Relaxed structures: P-4m2 InGaSb2(100) [zincblende (110)] on Cmcm SnSe(010)

2 cells of InGaSb2(100) on 3 of SnSe(010), with [010] along [100]; the film is strained by −0.7% and −4.3% in the plane and +1.5% along its normal. The learned potential PET-MAD placed the film on the substrate, for up to three pairs of terminations. DFT then relaxed up to 6 Å on each side of the interface, with the rest of the substrate held and the rest of the film rigid, and the same atoms of each slab alone.

The interface (10 Ga, 10 In, 20 Sb, 24 Se and 24 Sn atoms), relaxed in r2SCAN+rVV10:
88
Lattice="0 4.2553 0 -12.6852 0 0 0 0 57.6" pbc="T T F"
Sn -11.764 4.089 6.601
Sn -7.536 4.089 6.601
Sn -3.308 4.089 6.601
Se -9.493 2.057 6.847
Se -5.265 2.057 6.847
Se -1.036 2.057 6.847
Se -11.612 4.179 9.302
Se -7.384 4.179 9.302
Se -3.156 4.179 9.302
Sn -9.666 1.94 9.55
Sn -5.438 1.94 9.55
Sn -1.209 1.94 9.55
Sn -11.628 2.128 12.538
Sn -7.4 2.128 12.538
Sn -3.171 2.128 12.538
Se -9.514 0 12.784
Se -5.285 0 12.784
Se -1.057 0 12.784
Se -11.628 2.128 15.244
Se -7.4 2.128 15.244
Se -3.171 2.128 15.244
Sn -9.514 0 15.49
Sn -5.285 0 15.49
Sn -1.057 0 15.49
Sn -11.628 0 18.407
Sn -7.4 0 18.407
Sn -3.171 0 18.407
Se -9.514 2.128 18.653
Se -5.285 2.128 18.653
Se -1.057 2.128 18.653
Se -11.628 0 21.113
Se -7.4 0 21.113
Se -3.171 0 21.113
Sn -9.514 2.128 21.359
Sn -5.285 2.128 21.359
Sn -1.057 2.128 21.359
Sn -3.192 2.483 24.212
Sn -11.628 2.472 24.293
Sn -7.394 2.498 24.346
Se -9.54 0.106 24.557
Se -5.28 0.103 24.645
Se -1.08 0.085 24.674
Se -3.146 2.232 26.896
Se -11.699 2.249 27.012
Se -7.402 2.247 27.062
Sn -9.524 0.37 27.304
Sn -1.05 0.411 27.332
Sn -5.248 0.387 27.383
Sb -9.582 2.223 30.204
Sb -3.539 2.217 30.195
In -1.773 0.088 30.41
In -7.992 0.097 30.935
Sb -12.477 0.066 32.43
Ga -10.912 2.192 32.514
Ga -4.413 2.199 32.682
Sb -5.956 0.072 32.759
In -1.301 0.075 34.807
Sb -9.548 2.202 34.832
In -7.771 0.075 34.898
Sb -3.058 2.202 34.935
Sb -12.426 0.072 37.126
Sb -6.084 0.072 37.126
Ga -10.9 2.199 37.125
Ga -4.557 2.199 37.125
In -7.718 0.071 39.382
In -1.375 0.071 39.382
Sb -9.479 2.201 39.381
Sb -3.137 2.201 39.381
Sb -12.426 0.072 41.638
Sb -6.084 0.072 41.638
Ga -10.9 2.199 41.637
Ga -4.557 2.199 41.637
In -7.718 0.071 43.894
In -1.375 0.071 43.894
Sb -9.479 2.201 43.892
Sb -3.137 2.201 43.892
Sb -12.426 0.072 46.149
Sb -6.084 0.072 46.149
Ga -10.9 2.199 46.148
Ga -4.557 2.199 46.148
Sb -9.426 2.197 48.338
Sb -3.083 2.197 48.338
In -7.625 0.07 48.524
In -1.282 0.07 48.524
Ga -11.347 2.193 50.106
Ga -5.005 2.193 50.106
Sb -12.573 0.066 51.004
Sb -6.23 0.066 51.004

The strained slab of P-4m2 InGaSb2(100) [zincblende (110)] alone (10 Ga, 10 In and 20 Sb atoms), relaxed in r2SCAN+rVV10:
40
Lattice="0 4.2553 0 -12.6852 0 0 0 0 34.56" pbc="T T F"
Sb -9.765 2.196 6.837
Sb -3.422 2.195 6.838
In -8.22 0.069 7.617
In -1.878 0.069 7.617
Ga -10.874 2.198 9.267
Ga -4.532 2.2 9.267
Sb -12.419 0.072 9.352
Sb -6.076 0.073 9.352
In -7.74 0.076 11.6
In -1.399 0.075 11.601
Sb -9.515 2.204 11.584
Sb -3.175 2.205 11.584
Sb -12.447 0.074 13.845
Sb -6.104 0.074 13.845
Ga -10.92 2.202 13.844
Ga -4.578 2.202 13.844
In -7.739 0.074 16.102
In -1.396 0.074 16.102
Sb -9.5 2.203 16.1
Sb -3.158 2.203 16.1
Sb -12.447 0.074 18.357
Sb -6.104 0.074 18.357
Ga -10.92 2.202 18.356
Ga -4.578 2.202 18.356
In -7.739 0.074 20.613
In -1.396 0.074 20.613
Sb -9.5 2.203 20.611
Sb -3.158 2.203 20.611
Sb -12.447 0.074 22.869
Sb -6.104 0.074 22.869
Ga -10.92 2.202 22.868
Ga -4.578 2.202 22.868
Sb -9.447 2.2 25.057
Sb -3.104 2.2 25.057
In -7.646 0.072 25.243
In -1.303 0.072 25.243
Ga -11.368 2.196 26.825
Ga -5.026 2.196 26.825
Sb -12.593 0.068 27.723
Sb -6.251 0.068 27.723

The interface (10 Ga, 10 In, 20 Sb, 24 Se and 24 Sn atoms), relaxed in r2SCAN+rVV10:
88
Lattice="0 4.2553 0 -12.6852 0 0 0 0 60.48" pbc="T T F"
Sn -11.764 4.089 7.902
Sn -7.536 4.089 7.902
Sn -3.308 4.089 7.902
Se -9.493 2.057 8.148
Se -5.265 2.057 8.148
Se -1.036 2.057 8.148
Se -11.612 4.179 10.602
Se -7.384 4.179 10.602
Se -3.156 4.179 10.602
Sn -9.666 1.94 10.85
Sn -5.438 1.94 10.85
Sn -1.209 1.94 10.85
Sn -11.628 2.128 13.838
Sn -7.4 2.128 13.838
Sn -3.171 2.128 13.838
Se -9.514 0 14.085
Se -5.285 0 14.085
Se -1.057 0 14.085
Se -11.628 2.128 16.544
Se -7.4 2.128 16.544
Se -3.171 2.128 16.544
Sn -9.514 0 16.79
Sn -5.285 0 16.79
Sn -1.057 0 16.79
Sn -11.628 0 19.707
Sn -7.4 0 19.707
Sn -3.171 0 19.707
Se -9.514 2.128 19.953
Se -5.285 2.128 19.953
Se -1.057 2.128 19.953
Se -11.628 0 22.413
Se -7.4 0 22.413
Se -3.171 0 22.413
Sn -9.514 2.128 22.659
Sn -5.285 2.128 22.659
Sn -1.057 2.128 22.659
Sn -11.523 2.51 25.624
Sn -7.288 2.504 25.641
Se -5.173 0.153 25.71
Sn -3.042 2.51 25.67
Se -9.408 0.152 25.892
Se -0.94 0.156 25.909
Se -11.506 2.28 28.332
Sn -5.167 0.327 28.428
Se -7.265 2.287 28.377
Se -3.068 2.286 28.41
Sn -9.38 0.36 28.578
Sn -0.928 0.352 28.617
Sb -11.406 0.324 31.641
Sb -5.129 0.346 31.711
Ga -10.196 2.453 32.572
Ga -3.872 2.474 32.566
In -0.163 0.343 34.102
In -6.534 0.339 34.176
Sb -8.312 2.466 34.394
Sb -1.949 2.471 34.353
Sb -11.323 0.341 36.495
Sb -4.954 0.338 36.515
Ga -9.785 2.468 36.605
Ga -3.413 2.466 36.583
In -6.564 0.337 38.811
In -0.221 0.337 38.811
Sb -8.325 2.467 38.81
Sb -1.983 2.467 38.81
Sb -11.272 0.338 41.067
Sb -4.93 0.338 41.067
Ga -9.746 2.465 41.066
Ga -3.403 2.465 41.066
In -6.564 0.337 43.323
In -0.221 0.337 43.323
Sb -8.325 2.467 43.322
Sb -1.983 2.467 43.322
Sb -11.272 0.338 45.578
Sb -4.93 0.338 45.578
Ga -9.746 2.465 45.578
Ga -3.403 2.465 45.578
In -6.564 0.337 47.835
In -0.221 0.337 47.835
Sb -8.325 2.467 47.833
Sb -1.983 2.467 47.833
Sb -11.228 0.335 50.076
Sb -4.886 0.335 50.076
Ga -9.681 2.462 50.151
Ga -3.339 2.462 50.151
In -7.029 0.332 51.81
In -0.687 0.332 51.81
Sb -8.576 2.459 52.584
Sb -2.233 2.459 52.584

The strained slab of P-4m2 InGaSb2(100) [zincblende (110)] alone (10 Ga, 10 In and 20 Sb atoms), relaxed in r2SCAN+rVV10:
40
Lattice="0 4.2553 0 -12.6852 0 0 0 0 34.56" pbc="T T F"
Sb -11.441 0.329 6.818
Sb -5.098 0.33 6.818
Ga -10.226 2.457 7.747
Ga -3.883 2.457 7.747
In -6.527 0.332 9.273
In -0.184 0.332 9.273
Sb -8.306 2.459 9.535
Sb -1.963 2.459 9.535
Sb -11.318 0.333 11.646
Sb -4.975 0.333 11.646
Ga -9.779 2.46 11.748
Ga -3.436 2.46 11.749
In -6.569 0.333 13.958
In -0.227 0.333 13.958
Sb -8.331 2.463 13.956
Sb -1.988 2.463 13.956
Sb -11.278 0.334 16.213
Sb -4.935 0.334 16.213
Ga -9.751 2.461 16.212
Ga -3.409 2.461 16.212
In -6.569 0.333 18.47
In -0.227 0.333 18.47
Sb -8.331 2.463 18.468
Sb -1.988 2.463 18.468
Sb -11.278 0.334 20.725
Sb -4.935 0.334 20.725
Ga -9.751 2.461 20.724
Ga -3.409 2.461 20.724
In -6.569 0.333 22.981
In -0.227 0.333 22.981
Sb -8.331 2.463 22.98
Sb -1.988 2.463 22.98
Sb -11.234 0.331 25.222
Sb -4.891 0.331 25.222
Ga -9.687 2.459 25.297
Ga -3.344 2.459 25.297
In -7.035 0.328 26.956
In -0.693 0.328 26.956
Sb -8.581 2.456 27.731
Sb -2.239 2.456 27.731
